Relaxed crystal structures

NiS2O6F2 (P-3), relaxed in r2SCAN+U+rVV10:
{"group": "P-3", "cell": {"a": 4.89, "c": 6.679}, "sites": [["Ni", "1a", 0, 0, 0], ["S", "2d", "1/3", "2/3", 0.2304], ["O", "6g", 0.0622, 0.3645, 0.1803], ["F", "2d", "1/3", "2/3", 0.4634]]}

MgNiO2 (R-3m), relaxed in r2SCAN+U+rVV10:
{"group": "R-3m", "cell": {"a": 2.969, "c": 14.372}, "sites": [["Ni", "3a", 0, 0, 0], ["Mg", "3b", 0, 0, 0.5], ["O", "6c", 0, 0, 0.249]]}

NiAs2O6 (P-31m), relaxed in r2SCAN+U+rVV10:
{"group": "P-31m", "cell": {"a": 4.766, "c": 4.418}, "sites": [["Ni", "1a", 0, 0, 0], ["As", "2d", "1/3", "2/3", 0.5], ["O", "6k", 0.3618, 0, 0.2723]]}

Ni2TiO4 (Fd-3m), relaxed in r2SCAN+U+rVV10:
{"group": "Fd-3m", "origin": 2, "cell": {"a": 8.33}, "sites": [["Ti", "8a", 0.125, 0.125, 0.125], ["Ni", "16d", 0.5, 0.5, 0.5], ["O", "32e", 0.2524, 0.2524, 0.2524]]}

Mg2TiO4 (Fd-3m), relaxed in r2SCAN+U+rVV10:
{"group": "Fd-3m", "origin": 2, "cell": {"a": 8.366}, "sites": [["Ti", "8a", 0.125, 0.125, 0.125], ["Mg", "16d", 0.5, 0.5, 0.5], ["O", "32e", 0.252, 0.252, 0.252]]}

MgNiGeO4 (Imma), relaxed in r2SCAN+U+rVV10:
{"group": "Imma", "cell": {"a": 5.837, "b": 5.793, "c": 8.216}, "sites": [["Ge", "4e", 0, 0.25, 0.1273], ["Ni", "4b", 0, 0, 0.5], ["Mg", "4d", 0.25, 0.25, 0.75], ["O", "8h", 0, -0.0015, 0.2501], ["O", "8i", 0.2479, 0.25, 0.0009]]}

NiGa2O4 (Imma), relaxed in r2SCAN+U+rVV10:
{"group": "Imma", "cell": {"a": 5.895, "b": 5.775, "c": 8.238}, "sites": [["Ga", "4e", 0, 0.25, 0.1173], ["Ni", "4b", 0, 0, 0.5], ["Ga", "4d", 0.25, 0.25, 0.75], ["O", "8h", 0, -0.0148, 0.2507], ["O", "8i", 0.2566, 0.25, -0.013]]}

NiGaAlO4 (Imma), relaxed in r2SCAN+U+rVV10:
{"group": "Imma", "cell": {"a": 5.782, "b": 5.689, "c": 8.167}, "sites": [["Ga", "4e", 0, 0.25, 0.117], ["Ni", "4b", 0, 0, 0.5], ["Al", "4d", 0.25, 0.25, 0.75], ["O", "8h", 0, -0.0216, 0.2491], ["O", "8i", 0.2542, 0.25, -0.0199]]}

NiAl2O4 (Imma), relaxed in r2SCAN+U+rVV10:
{"group": "Imma", "cell": {"a": 5.724, "b": 5.615, "c": 8.052}, "sites": [["Al", "4e", 0, 0.25, 0.1174], ["Ni", "4b", 0, 0, 0.5], ["Al", "4d", 0.25, 0.25, 0.75], ["O", "8h", 0, -0.0153, 0.2462], ["O", "8i", 0.2471, 0.25, -0.0161]]}

NiGaAlO4 (P4122), relaxed in r2SCAN+U+rVV10:
{"group": "P4_122", "cell": {"a": 5.761, "c": 8.077}, "sites": [["Ni", "4a", 0, 0.2484, 0], ["Al", "4b", 0.5, 0.2472, 0], ["Ga", "4c", 0.2541, 0.2541, 0.375], ["O", "8d", 0.0181, 0.2665, 0.7464], ["O", "8d", 0.2662, 0.4858, 0.9853]]}

NiGaAlO4 (Imma), relaxed in r2SCAN+U+rVV10:
{"group": "Imma", "cell": {"a": 5.696, "b": 11.664, "c": 8.15}, "sites": [["Al", "4a", 0, 0, 0], ["Al", "4e", 0, 0.25, 0.9821], ["Ni", "8g", 0.25, 0.1283, 0.25], ["Ga", "8h", 0, 0.1177, 0.6307], ["O", "4e", 0, 0.25, 0.2129], ["O", "4e", 0, 0.25, 0.755], ["O", "8h", 0, 0.0061, 0.2302], ["O", "16j", 0.2266, 0.1237, 0.9949]]}
